Relaxed crystal structures

Zn3BeO4 (Pmn21), relaxed in r2SCAN:
{"group": "Pmn2_1", "cell": {"a": 6.162, "b": 5.35, "c": 5.011}, "sites": [["Zn", "4b", 0.2524, 0.3283, 0], ["Zn", "2a", 0, 0.8465, -0.0021], ["Be", "2a", 0, 0.1727, 0.5013], ["O", "4b", 0.223, 0.3184, 0.3931], ["O", "2a", 0, 0.8801, 0.3913], ["O", "2a", 0, 0.1771, 0.8289]]}
